Relaxed structures: P63/mmc NiAs(10-10) on Pm-3m ScAl3(110)

4 cells of NiAs(10-10) on 3 of ScAl3(110), with [1-210] along [1-11]; the film is strained by −0.1% and −1.7% in the plane and +1.0% along its normal. The learned potential PET-MAD placed the film on the substrate, for up to three pairs of terminations. DFT then relaxed up to 6 Å on each side of the interface, with the rest of the substrate held and the rest of the film rigid, and the same atoms of each slab alone.

The interface (36 Al, 32 As, 32 Ni and 12 Sc atoms), relaxed in r2SCAN+rVV10:
112
Lattice="4.0794 5.7692 0 -8.1589 5.7692 0 0 0 35.84" pbc="T T F"
Al -6.12 4.391 6.554
Al -2.041 4.391 6.554
Al 2.039 4.391 6.554
Al -6.119 7.144 6.554
Al -2.039 7.144 6.554
Al 2.04 7.144 6.554
Al -4.084 5.769 7.746
Al -0.005 5.769 7.746
Al 4.075 5.769 7.746
Sc -0.002 2.884 7.977
Sc -4.081 8.653 7.977
Sc -0.002 8.653 7.977
Al -6.119 4.341 9.366
Al -2.04 4.341 9.366
Al 2.04 4.341 9.366
Al -6.12 7.198 9.366
Al -2.041 7.198 9.366
Al 2.039 7.198 9.366
Sc -0.002 0.001 10.818
Al -0.001 2.884 10.831
Sc -4.081 5.77 10.818
Sc -0.002 5.77 10.818
Al -4.081 8.653 10.831
Al -0.001 8.653 10.831
Al -6.117 4.336 12.293
Al 2.027 4.32 12.269
Al -2.038 4.359 12.312
Al -6.11 7.216 12.269
Al -2.043 7.177 12.31
Al 2.034 7.2 12.295
Al 4.078 5.766 13.608
Sc -0.001 8.651 13.717
Sc -0.027 2.895 13.766
Al -4.073 5.769 13.809
Al -0.007 5.764 13.811
Sc -4.054 8.638 13.765
Al -6.092 4.308 15.146
Al 2.061 4.289 15.088
Al -6.143 7.241 15.088
Al -2.005 7.114 15.248
Al 2.011 7.226 15.151
Al -2.077 4.413 15.255
Sc -4.081 11.532 16.328
Al -0.004 8.647 16.525
Al -0.273 2.884 16.734
Al -3.789 8.647 16.741
Sc 0.443 5.67 16.939
Sc -4.512 5.861 16.925
As -2.623 4.253 17.936
As -1.475 7.263 17.923
As 2.798 4.393 18.013
As -6.877 7.121 18.014
Ni -3.049 2.16 18.942
Ni 0.9 3.526 18.949
Ni -1.032 9.353 18.939
Ni -4.98 7.988 18.95
Ni -1.007 0.727 19.076
Ni -3.077 10.781 19.07
Ni -0.98 5.095 19.272
Ni -3.103 6.411 19.271
As -1.012 2.837 20.122
As -5.121 5.701 20.053
As 1.035 5.811 20.053
As -3.067 8.672 20.122
As -0.002 8.64 21.016
As -6.121 8.64 21.075
As -4.08 11.523 21.103
As -2.042 5.755 21.244
Ni 2.025 5.04 22.124
Ni -6.108 6.471 22.123
Ni 0.014 2.142 22.206
Ni -2.046 3.566 22.18
Ni -4.092 5.004 22.176
Ni 0.009 6.507 22.175
Ni -2.037 7.944 22.181
Ni -4.097 9.368 22.205
As -0.002 4.313 23.236
As -4.081 7.198 23.236
As 2.038 7.198 23.236
As -2.042 10.082 23.236
As -3.061 4.312 24.25
As -7.14 7.196 24.25
As -1.021 7.196 24.25
As -5.101 10.081 24.25
Ni 1.024 3.59 25.302
Ni -1.027 5.036 25.303
Ni -3.055 6.474 25.302
Ni 3.064 6.474 25.302
Ni -5.107 7.92 25.303
Ni 1.013 7.92 25.303
Ni -1.015 9.359 25.302
Ni -3.067 10.805 25.303
As -1.021 2.871 26.297
As -5.101 5.755 26.297
As 1.018 5.756 26.297
As -3.061 8.64 26.297
As -2.042 5.752 27.455
As -6.122 8.636 27.455
As -0.002 8.636 27.455
As -4.082 11.521 27.455
Ni -0.033 2.171 28.288
Ni -2.008 3.565 28.291
Ni -4.112 5.055 28.288
Ni 2.007 5.055 28.288
Ni -6.088 6.45 28.291
Ni 0.031 6.45 28.291
Ni -2.072 7.94 28.288
Ni -4.048 9.334 28.291
As 0 4.31 29.374
As -4.079 7.195 29.374
As 2.04 7.195 29.374
As -2.039 10.079 29.374

The strained slab of P63/mmc NiAs(10-10) alone (32 As and 32 Ni atoms), relaxed in r2SCAN+rVV10:
64
Lattice="4.0794 5.7692 0 -8.1589 5.7692 0 0 0 25.6" pbc="T T F"
As -2.802 4.125 7.123
As 2.797 4.493 7.122
As -6.882 7.01 7.123
As -1.281 7.377 7.123
Ni -0.824 0.904 8.229
Ni 0.894 3.334 8.229
Ni -4.903 3.79 8.229
Ni -0.899 5.284 8.23
Ni -3.186 6.218 8.229
Ni 0.82 7.714 8.23
Ni -4.978 8.169 8.23
Ni -3.261 10.598 8.23
As -1.252 3.029 9.045
As 1.247 5.589 9.043
As -5.332 5.914 9.043
As -2.831 8.473 9.042
As -2.043 5.752 10.235
As -6.122 8.637 10.235
As -0.003 8.637 10.235
As -4.082 11.521 10.235
Ni -0.016 2.156 11.231
Ni -4.096 5.041 11.232
Ni 0.01 6.464 11.233
Ni -4.069 9.349 11.233
Ni -2.048 3.592 11.267
Ni 2.042 5.028 11.267
Ni -6.127 6.477 11.267
Ni -2.038 7.912 11.266
As -0.004 4.311 12.294
As -4.083 7.195 12.294
As 2.036 7.195 12.294
As -2.043 10.08 12.294
As -3.063 4.309 13.308
As -7.142 7.194 13.308
As -1.023 7.194 13.308
As -5.103 10.078 13.308
Ni 1.023 3.587 14.36
Ni -1.029 5.033 14.361
Ni -3.057 6.472 14.36
Ni 3.062 6.472 14.36
Ni -5.108 7.918 14.361
Ni 1.011 7.918 14.361
Ni -1.017 9.357 14.36
Ni -3.069 10.803 14.361
As -1.023 2.868 15.356
As -5.103 5.753 15.356
As 1.016 5.753 15.356
As -3.063 8.638 15.356
As -2.044 5.749 16.514
As -6.123 8.634 16.514
As -0.004 8.634 16.514
As -4.084 11.519 16.514
Ni -0.034 2.168 17.346
Ni -2.01 3.562 17.349
Ni -4.114 5.053 17.346
Ni 2.005 5.053 17.346
Ni -6.09 6.447 17.349
Ni 0.03 6.447 17.349
Ni -2.074 7.937 17.346
Ni -4.05 9.332 17.349
As -0.001 4.308 18.432
As -4.081 7.192 18.432
As 2.038 7.192 18.432
As -2.041 10.077 18.432

The interface (36 Al, 32 As, 32 Ni and 12 Sc atoms), relaxed in r2SCAN+rVV10:
112
Lattice="4.0794 5.7692 0 -8.1589 5.7692 0 0 0 36" pbc="T T F"
Sc -0.003 0.005 6.541
Sc -4.082 5.774 6.541
Sc -0.003 5.774 6.541
Al -4.079 2.89 6.574
Al 0 2.89 6.574
Al -4.079 8.659 6.574
Al -2.04 1.46 7.949
Al -2.039 4.316 7.947
Al 2.04 4.316 7.947
Al -6.119 7.229 7.949
Al -2.04 7.229 7.949
Al -2.039 10.085 7.947
Al -0.001 0.001 9.436
Al -4.08 5.77 9.436
Al -0.001 5.77 9.436
Sc -4.08 2.886 9.506
Sc -0.001 2.886 9.506
Sc -4.08 8.655 9.506
Al -6.118 4.336 10.885
Al -2.039 4.336 10.885
Al 2.041 4.336 10.885
Al -6.119 7.205 10.888
Al -2.039 7.205 10.888
Al 2.04 7.205 10.888
Sc -8.148 5.782 12.312
Sc -4.079 5.771 12.335
Sc -0.003 5.761 12.316
Al -4.072 2.891 12.388
Al -0.025 2.895 12.365
Al -4.053 8.643 12.353
Al 2.065 4.288 13.697
Al -2.085 1.487 13.811
Al -6.103 4.333 13.78
Al -6.093 7.233 13.817
Al -2.001 7.189 13.777
Al -2.101 4.35 13.902
Al -0.009 0.038 15.076
Al 0.13 5.73 15.152
Al -4.224 5.788 15.229
Sc -0.046 2.86 15.296
Sc -3.891 8.644 15.294
Sc -0.153 8.659 15.512
Al 2.169 4.319 16.361
Al -1.935 6.365 16.523
Al 1.895 7.104 16.701
Al -5.894 7.46 17.023
Al -3.38 10.761 17.366
Al -2.111 3.869 17.537
As -4.478 5.298 17.805
As -2.354 8.397 17.818
As -0.067 2.303 18.096
As 1.839 5.265 18.524
Ni -4.232 3.135 18.835
Ni -2.345 5.906 18.947
Ni -4.288 7.451 19.031
Ni -2.27 1.687 19.321
Ni -6.285 4.476 19.347
Ni -0.294 4.484 19.328
Ni -0.151 0.185 19.423
Ni 1.816 3.007 19.429
As -0.33 6.745 20.121
As -2.355 3.841 20.251
As -6.193 6.618 20.296
As -4.275 9.517 20.299
As -3.247 6.689 21.153
As -5.233 3.757 21.265
As 0.764 3.832 21.348
As -1.243 0.953 21.356
Ni 0.835 1.648 22.336
Ni -3.245 4.531 22.321
Ni 0.805 5.984 22.319
Ni -1.224 7.395 22.29
Ni -3.256 8.839 22.348
Ni -1.22 3.079 22.395
Ni 2.847 4.523 22.361
Ni -5.27 5.968 22.363
As -3.256 2.362 23.405
As -7.335 5.246 23.405
As -1.216 5.246 23.405
As -5.295 8.131 23.405
As -0.196 2.36 24.419
As -4.275 5.245 24.419
As 1.844 5.245 24.419
As -2.235 8.129 24.419
Ni -0.202 0.2 25.473
Ni -2.229 1.638 25.471
Ni -4.281 3.084 25.473
Ni 1.838 3.084 25.473
Ni -6.309 4.523 25.471
Ni -0.19 4.523 25.471
Ni -2.241 5.969 25.473
Ni -4.269 7.407 25.471
As -2.236 3.804 26.467
As -6.315 6.689 26.467
As -0.196 6.689 26.467
As -4.275 9.573 26.467
As -1.216 0.916 27.625
As -5.296 3.8 27.625
As 0.823 3.8 27.625
As -3.256 6.685 27.625
Ni 0.857 1.613 28.461
Ni -1.247 3.103 28.457
Ni -3.223 4.498 28.461
Ni 2.897 4.498 28.461
Ni -5.326 5.988 28.457
Ni 0.793 5.988 28.457
Ni -1.183 7.383 28.461
Ni -3.287 8.873 28.457
As -3.253 2.358 29.544
As -7.333 5.243 29.544
As -1.214 5.243 29.544
As -5.293 8.128 29.544
